Relaxed crystal structures

FeCrO3 (R3c), relaxed in PBE+U:
{"group": "R3c", "cell": {"a": 5.082, "c": 13.719}, "sites": [["Fe", "6a", 0, 0, 0.354], ["Cr", "6a", 0, 0, 0.1486], ["O", "18b", 0.2995, -0.0079, 0.2444]]}

CrAsO4 (P21/c), relaxed in PBE+U:
{"group": "P2_1/c", "cell": {"a": 5.363, "b": 4.498, "c": 5.361, "beta": 112.92}, "sites": [["Cr", "2a", 0, 0, 0], ["As", "2d", 0.5, 0, 0.5], ["O", "4e", 0.8277, 0.3237, 0.1346], ["O", "4e", 0.3544, 0.2888, 0.6732]]}

CrRuO4 (P21/c), relaxed in r2SCAN+U:
{"group": "P2_1/c", "cell": {"a": 5.42, "b": 4.571, "c": 5.421, "beta": 113.71}, "sites": [["Cr", "2a", 0, 0, 0], ["Ru", "2d", 0.5, 0, 0.5], ["O", "4e", 0.8472, 0.307, 0.1467], ["O", "4e", 0.3484, 0.3085, 0.6507]]}

CrTaO4 (I41md), relaxed in PBE+U:
{"group": "I4_1md", "cell": {"a": 6.648, "c": 6.082}, "sites": [["Cr", "4a", 0, 0, 0], ["Ta", "4a", 0, 0, 0.51], ["O", "8b", 0, 0.3021, -0.0071], ["O", "8b", 0, 0.3045, 0.5005]]}
